Relaxed structures from a DFT study of interstitial F in amorphous In-Ga-Zn oxide (In:Ga:Zn = 5:1:6)

They can include metastable forms and reference structures, such as a clean host or a free molecule. Learned potentials proposed many of the starting structures, and made any amorphous part.

A periodic cell (FGa6In30O90Zn36, charge -1), relaxed in r2SCAN:
163
Lattice="12.7285 0 0 0 12.7285 0 0 0 12.7285" pbc="T T T"
O 8.3 2.972 0.087
O 5.231 7.125 0.18
O 0.099 5.451 0.348
Ga 12.462 7.307 0.308
O 11.746 2.367 0.438
O 8.306 5.901 0.378
Zn 11.299 4.293 0.459
In 4.742 5.049 0.452
In 7.04 10.398 0.49
Zn 3.992 1.234 0.919
Zn 9.22 7.44 1.045
O 2.719 5.604 1.116
O 12.106 10.064 1.101
O 3.337 8.972 1.151
O 9.056 10.46 1.317
O 2.109 1.136 1.355
O 9.746 0.819 1.5
In 10.776 11.68 1.467
Zn 1.29 12.007 1.507
O 5.804 1.55 1.593
In 8.255 4.337 1.845
Zn 5.123 8.334 1.789
In 7.709 0.698 1.943
O 0.498 7.702 1.957
O 10.32 4.074 2.111
O 6.046 4.624 2.102
O 12.383 0.156 2.318
In 1.01 5.553 2.347
O 6.367 9.684 2.314
In 11.265 2.089 2.527
Zn 1.909 8.957 2.471
O 10.036 7.967 2.707
Zn 11.809 8.972 2.83
O 0.311 3.367 2.903
Zn 8.882 9.612 3.02
O 1.502 10.805 3.036
O 7.884 2.614 3.069
O 4.812 6.998 3.149
In 1.862 2.008 3.297
In 5.733 2.841 3.39
O 8.125 5.773 3.431
O 7.784 12.153 3.535
O 3.647 2.985 3.6
Ga 6.27 5.926 3.595
O 10.673 10.904 3.627
O 12.107 6.091 3.719
O 4.609 12.121 3.827
Zn 12.622 11.91 4.024
In 10.062 6.254 4.102
In 6.335 10.758 4.193
O 1.823 5.53 4.262
O 2.312 8.415 4.35
O 10.482 1.397 4.403
In 3.01 11.014 4.445
Zn 9.457 12.461 4.418
Zn 9.184 2.894 4.513
O 1.626 0.341 4.582
Ga 4.056 7.804 4.635
O 5.523 4.655 4.803
Zn 0.731 7.25 4.829
O 8.238 9.634 4.819
In 12.647 4.364 4.887
O 12.35 8.952 4.86
O 4.67 9.533 4.921
F 6.518 7.252 5.045
O 6.057 1.723 5.115
O 10.584 4.289 5.137
In 3.322 4.451 5.117
O 1.434 2.977 5.431
Zn 4.853 0.342 5.507
In 10.429 9.884 5.589
O 9.955 7.588 5.803
O 12.218 11.565 5.908
O 3.994 6.593 6.045
O 8.29 3.453 6.137
Ga 1.636 1.281 6.187
Zn 8.029 8.185 6.173
O 5.956 11.537 6.264
O 9.514 11.792 6.32
O 0.16 6.008 6.435
In 0.715 10.001 6.471
Ga 6.982 2.291 6.556
O 2.687 11.005 6.566
In 5.821 5.409 6.742
O 3.445 1.079 6.77
Zn 10.063 3.642 6.946
Zn 4.718 10.171 6.888
In 11.162 0.264 7.144
O 3.127 4.304 7.237
O 7.477 6.608 7.298
In 11.351 7.123 7.334
O 0.413 1.062 7.519
O 5.843 3.378 7.522
Zn 3.07 7.602 7.454
O 11.371 9.284 7.522
In 7.688 11.565 7.474
Zn 1.366 5.08 7.612
O 7.505 0.923 7.688
O 1.424 8.591 7.694
O 7.751 9.477 7.713
Zn 4.028 2.619 7.774
O 10.344 2.023 7.963
O 10.358 5.288 8.021
O 4.6 8.664 8.013
Zn 3.28 12.265 8.112
Zn 6.252 7.69 8.422
Zn 8.485 5.591 8.536
O 0.43 3.868 8.845
O 5.508 5.8 8.827
O 2.137 6.46 8.865
O 10.959 11.882 8.923
O 4.668 11.382 9.122
In 8.598 1.775 9.222
Ga 11.197 10.096 9.196
In 0.851 1.937 9.425
O 8.141 3.824 9.42
In 3.649 5.222 9.439
O 2.565 0.74 9.47
O 11.912 6.994 9.496
O 4.189 3.225 9.623
Zn 6.14 3.77 9.563
In 11.614 4.879 9.657
Zn 7.967 9.578 9.682
In 1.193 8.201 9.764
O 7.655 11.559 9.826
Zn 4.702 9.53 9.877
O 6.414 8.492 10.172
O 9.837 9.303 10.19
O 0.015 9.922 10.2
O 8.596 6.48 10.321
O 6.608 1.599 10.464
Zn 10.275 7.423 10.572
In 5.744 12.342 10.698
Zn 11.348 12.634 10.654
O 9.722 1.12 10.817
O 3.113 8.92 10.798
O 0.309 0.655 11.032
Zn 3.47 2.23 11.063
Zn 2.198 12.487 11.086
O 10.625 4.381 11.344
O 1.641 2.973 11.401
In 8.543 4.596 11.394
O 3.32 5.63 11.411
Zn 8.735 12.206 11.359
O 6.333 4.632 11.53
In 6.934 7.101 11.657
O 4.037 0.458 11.805
O 0.994 7.964 11.907
O 5.361 10.57 11.915
O 10.48 11.496 11.996
Zn 0.289 10.019 12.121
In 6.31 2.45 12.33
Zn 1.844 4.644 12.281
Zn 9.922 9.62 12.296
In 3.061 7.471 12.387
Zn 3.54 10.314 12.406
Zn 9.956 1.882 12.547
O 10.78 7.725 12.472
O 8.068 8.646 12.535
O 1.827 11.239 12.491
Zn 0.742 1.773 12.667
O 4.312 3.048 12.724
O 7.323 12.467 12.704

A periodic cell (FGa6In30O90Zn36, charge -1), relaxed in HSE06:
163
Lattice="12.7285 0 0 0 12.7285 0 0 0 12.7285" pbc="T T T"
O 7.33 12.465 0.013
O 8.292 2.978 0.082
O 5.241 7.107 0.167
Ga 12.468 7.308 0.313
O 11.739 2.365 0.427
Zn 11.301 4.289 0.447
In 4.754 5.041 0.442
O 0.101 5.455 0.367
O 8.297 5.898 0.379
In 7.045 10.415 0.507
Zn 3.994 1.233 0.895
Zn 9.226 7.434 1.048
O 2.729 5.599 1.108
O 3.344 8.95 1.13
O 12.07 10.037 1.077
O 9.06 10.461 1.332
O 2.11 1.155 1.355
O 9.738 0.81 1.497
In 10.773 11.676 1.459
Zn 1.32 12.026 1.532
O 5.8 1.55 1.6
In 8.256 4.326 1.838
Zn 5.13 8.325 1.78
In 7.708 0.705 1.957
O 0.501 7.706 1.962
O 10.308 4.038 2.091
O 6.046 4.618 2.1
O 12.367 0.134 2.284
In 1.021 5.563 2.342
O 6.336 9.713 2.306
Zn 1.904 8.971 2.433
In 11.271 2.076 2.504
O 10.033 7.958 2.719
Zn 11.797 8.979 2.833
O 0.314 3.387 2.904
Zn 8.912 9.621 3.038
O 7.861 2.617 3.061
O 1.526 10.817 3.052
O 4.857 6.999 3.151
In 1.862 2.046 3.276
In 5.719 2.847 3.388
O 8.146 5.751 3.422
O 7.782 12.167 3.545
O 3.634 3.009 3.615
Ga 6.293 5.904 3.597
O 10.687 10.882 3.639
O 12.104 6.096 3.71
O 4.562 12.027 3.854
Zn 12.654 11.945 4.036
In 10.062 6.265 4.114
O 1.843 5.596 4.241
In 6.353 10.763 4.199
O 2.4 8.481 4.324
O 10.481 1.405 4.357
Zn 9.473 12.457 4.417
Zn 9.192 2.901 4.484
In 3.056 10.799 4.459
O 1.512 0.456 4.566
Ga 4.118 7.785 4.643
O 5.513 4.66 4.807
Zn 0.754 7.271 4.817
O 8.255 9.647 4.831
In 12.631 4.395 4.873
O 12.39 8.954 4.881
F 6.561 7.223 5.039
O 4.769 9.481 4.988
O 6.007 1.721 5.109
O 10.581 4.306 5.135
In 3.302 4.477 5.116
Zn 4.799 0.326 5.477
O 1.423 3.076 5.473
In 10.45 9.895 5.6
O 9.963 7.591 5.809
O 12.211 11.559 5.926
O 8.289 3.408 6.114
O 4.002 6.597 6.052
Ga 1.597 1.351 6.171
Zn 8.033 8.195 6.194
O 5.975 11.56 6.262
O 9.529 11.802 6.326
O 0.162 6.017 6.434
Ga 6.968 2.27 6.535
In 0.706 10.015 6.506
O 2.67 10.99 6.54
O 3.402 1.095 6.749
In 5.81 5.393 6.746
Zn 10.047 3.63 6.934
Zn 4.8 10.175 6.937
In 11.169 0.252 7.172
O 3.141 4.325 7.231
O 7.452 6.601 7.313
In 11.353 7.114 7.328
O 0.392 1.103 7.513
O 5.853 3.371 7.511
Zn 3.076 7.614 7.467
O 11.365 9.271 7.528
In 7.703 11.581 7.459
Zn 1.356 5.061 7.614
O 7.504 0.926 7.69
Zn 4.031 2.63 7.746
O 1.431 8.611 7.716
O 7.753 9.508 7.708
O 10.326 2.006 7.955
O 10.347 5.282 8.013
O 4.609 8.657 8.035
Zn 3.253 12.269 8.082
Zn 8.48 5.59 8.546
Zn 6.229 7.648 8.464
O 5.487 5.773 8.823
O 0.42 3.866 8.873
O 2.136 6.457 8.863
O 10.99 11.862 8.929
O 4.65 11.38 9.102
In 8.591 1.782 9.214
Ga 11.199 10.077 9.206
In 0.852 1.935 9.424
O 8.134 3.816 9.43
In 3.633 5.212 9.435
O 2.54 0.727 9.453
O 11.896 6.976 9.484
O 4.178 3.225 9.605
Zn 6.129 3.769 9.564
In 11.592 4.873 9.643
Zn 7.963 9.592 9.67
In 1.19 8.186 9.767
O 7.641 11.567 9.825
Zn 4.702 9.528 9.886
O 6.424 8.487 10.185
O 9.834 9.298 10.194
O 0.012 9.889 10.208
O 8.582 6.476 10.335
O 6.598 1.576 10.483
Zn 10.269 7.421 10.581
In 5.726 12.336 10.672
Zn 11.329 12.636 10.661
O 9.704 1.127 10.807
O 3.113 8.911 10.807
O 0.298 0.663 11.018
Zn 3.476 2.238 11.056
Zn 2.187 12.492 11.083
O 10.61 4.41 11.333
O 1.648 2.971 11.4
In 8.528 4.597 11.398
O 3.322 5.627 11.402
Zn 8.709 12.224 11.363
O 6.333 4.603 11.536
In 6.956 7.125 11.679
O 4.027 0.457 11.785
O 1.003 7.941 11.907
O 5.372 10.59 11.912
O 10.458 11.505 11.999
Zn 0.319 10.012 12.127
In 6.315 2.442 12.333
Zn 1.847 4.646 12.28
Zn 9.937 9.621 12.313
In 3.073 7.457 12.374
Zn 3.549 10.305 12.404
O 10.784 7.711 12.479
O 1.837 11.244 12.503
Zn 9.938 1.875 12.551
O 8.068 8.661 12.56
Zn 0.734 1.777 12.653
O 4.327 3.047 12.717
